Relaxed structures from a DFT study of the etch step *HfF2 + HF(g) → *HfF2-F + H (on 1 O) (HF splitting its H-F bond) on fluorinated monoclinic HfO2(001), with 7.6 bridging F per nm²

They can include metastable forms and reference structures, such as a clean host or a free molecule. Learned potentials proposed many of the starting structures, and made any amorphous part.

A slab (F16Hf32O56), relaxed in r2SCAN+rVV10 with the first 28 atoms held:
104
Lattice="10.179 0 0 0 10.3684 0 0 0 25" pbc="T T F"
F 4.031 1.17 6
F 9.121 1.17 6
F 4.032 6.354 6
F 9.121 6.354 6
O 4.256 3.743 6.235
O 9.346 3.743 6.235
O 4.256 8.927 6.235
O 9.346 8.927 6.235
F 1.398 0.967 6.609
F 6.487 0.967 6.609
F 1.398 6.151 6.609
F 6.488 6.151 6.609
Hf 3.034 4.912 7.149
Hf 8.123 4.912 7.149
Hf 3.034 10.096 7.149
Hf 8.123 10.096 7.149
Hf 0.001 2.387 7.374
Hf 5.09 2.387 7.374
Hf 0 7.572 7.374
Hf 5.09 7.572 7.374
O 1.676 3.53 7.748
O 6.765 3.53 7.748
O 1.676 8.714 7.748
O 6.765 8.714 7.748
O 3.606 1.24 8.466
O 8.695 1.24 8.466
O 3.606 6.424 8.466
O 8.695 6.424 8.466
O 4.037 3.889 8.771
O 9.126 3.889 8.771
O 4.037 9.073 8.771
O 9.126 9.073 8.771
O 0.853 1.596 9.263
O 5.943 1.596 9.263
O 0.853 6.78 9.263
O 5.943 6.78 9.263
Hf 2.46 2.774 9.666
Hf 7.549 2.774 9.666
Hf 2.46 7.958 9.666
Hf 7.549 7.958 9.666
Hf 4.708 0.227 10.114
Hf 9.797 0.227 10.114
Hf 4.708 5.411 10.114
Hf 9.797 5.411 10.114
O 1.269 4.215 10.454
O 6.358 4.215 10.454
O 1.269 9.4 10.453
O 6.358 9.399 10.454
O 3.14 1.325 11.055
O 8.229 1.325 11.055
O 3.14 6.509 11.055
O 8.229 6.509 11.055
O 3.617 3.846 11.347
O 8.706 3.846 11.347
O 3.617 9.03 11.347
O 8.706 9.03 11.347
O 0.397 0.954 11.953
O 5.486 0.954 11.953
O 0.397 6.138 11.954
O 5.486 6.138 11.954
Hf 2.052 4.944 12.29
Hf 7.141 4.945 12.29
Hf 2.052 10.129 12.29
Hf 7.141 10.129 12.289
Hf 4.295 2.402 12.738
Hf 9.385 2.401 12.738
Hf 4.295 7.586 12.738
Hf 9.385 7.586 12.738
O 0.822 3.566 13.13
O 5.912 3.565 13.13
O 0.823 8.75 13.13
O 5.912 8.75 13.13
O 2.712 1.285 13.641
O 7.802 1.285 13.64
O 2.712 6.469 13.64
O 7.801 6.47 13.641
O 3.16 3.935 13.93
O 8.25 3.936 13.93
O 3.16 9.12 13.93
O 8.25 9.12 13.93
O 5.066 1.661 14.664
O 10.155 1.661 14.664
O 5.066 6.845 14.664
O 10.155 6.845 14.664
Hf 1.665 2.78 15.023
Hf 6.754 2.781 15.022
Hf 1.664 7.965 15.023
Hf 6.754 7.965 15.022
Hf 3.713 0.271 15.264
Hf 8.803 0.271 15.264
Hf 3.713 5.455 15.264
Hf 8.803 5.455 15.264
F 0.278 4.224 15.769
F 5.367 4.224 15.768
F 0.278 9.408 15.769
F 5.367 9.408 15.768
O 2.49 1.437 16.185
O 7.579 1.437 16.184
O 2.49 6.621 16.184
O 7.579 6.621 16.185
F 2.727 4.002 16.397
F 7.816 4.002 16.397
F 2.726 9.186 16.397
F 7.816 9.186 16.397

A slab (F17HHf32O56), relaxed in r2SCAN+rVV10 with the first 28 atoms held:
106
Lattice="10.179 0 0 0 10.3684 0 0 0 25" pbc="T T F"
F 4.031 1.17 6
F 9.121 1.17 6
F 4.032 6.354 6
F 9.121 6.354 6
O 4.256 3.743 6.235
O 9.346 3.743 6.235
O 4.256 8.927 6.235
O 9.346 8.927 6.235
F 1.398 0.967 6.609
F 6.487 0.967 6.609
F 1.398 6.151 6.609
F 6.488 6.151 6.609
Hf 3.034 4.912 7.149
Hf 8.123 4.912 7.149
Hf 3.034 10.096 7.149
Hf 8.123 10.096 7.149
Hf 0.001 2.387 7.374
Hf 5.09 2.387 7.374
Hf 0 7.572 7.374
Hf 5.09 7.572 7.374
O 1.676 3.53 7.748
O 6.765 3.53 7.748
O 1.676 8.714 7.748
O 6.765 8.714 7.748
O 3.606 1.24 8.466
O 8.695 1.24 8.466
O 3.606 6.424 8.466
O 8.695 6.424 8.466
O 4.038 3.886 8.765
O 9.127 3.889 8.766
O 4.033 9.074 8.776
O 9.132 9.073 8.769
O 0.858 1.594 9.265
O 5.938 1.597 9.266
O 0.851 6.785 9.261
O 5.945 6.781 9.259
Hf 2.464 2.775 9.668
Hf 7.549 2.771 9.656
Hf 2.452 7.967 9.67
Hf 7.552 7.958 9.662
Hf 4.703 0.226 10.119
Hf 9.815 0.219 10.121
Hf 4.709 5.41 10.107
Hf 9.79 5.413 10.107
O 1.265 4.217 10.441
O 6.355 4.213 10.443
O 6.36 9.406 10.437
O 1.281 9.403 10.479
O 3.131 1.324 11.091
O 8.236 1.323 11.053
O 3.135 6.512 11.051
O 8.227 6.508 11.051
O 3.614 3.839 11.331
O 8.694 3.848 11.333
O 8.713 9.027 11.337
O 3.619 9.039 11.364
O 0.404 6.147 11.934
O 5.475 6.129 11.944
O 5.483 0.941 11.954
O 0.401 0.95 11.968
Hf 7.122 4.937 12.281
Hf 2.066 4.967 12.254
Hf 2.076 10.14 12.347
Hf 7.139 10.112 12.277
Hf 9.343 2.385 12.708
Hf 4.292 7.596 12.744
Hf 9.399 7.585 12.73
Hf 4.284 2.376 12.755
O 0.786 3.594 13.104
O 5.891 3.56 13.127
O 0.847 8.74 13.135
O 5.945 8.704 13.093
O 7.777 1.269 13.628
O 2.714 6.474 13.634
O 7.819 6.453 13.625
O 2.672 1.311 13.748
O 8.231 3.915 13.918
O 3.138 3.956 13.883
O 8.265 9.107 13.907
O 3.205 9.124 13.978
O 5.046 1.652 14.634
O 10.119 1.68 14.618
O 5.092 6.788 14.636
O 10.163 6.838 14.654
Hf 1.601 2.828 14.891
Hf 6.745 2.758 15.028
Hf 6.787 7.916 14.987
Hf 1.689 7.955 15.016
Hf 8.802 0.254 15.244
Hf 3.728 5.435 15.244
Hf 8.808 5.438 15.243
Hf 3.812 0.27 15.487
F 5.388 9.281 15.675
F 0.279 9.411 15.738
F 0.292 4.236 15.756
F 5.36 4.193 15.78
O 7.59 1.419 16.171
O 2.498 6.57 16.175
O 7.593 6.587 16.18
O 2.181 1.38 16.268
F 2.744 3.88 16.329
F 7.833 3.98 16.384
F 2.672 9.143 16.435
F 7.827 9.157 16.364
F 4.469 0.778 17.221
H 2.406 1.611 17.177
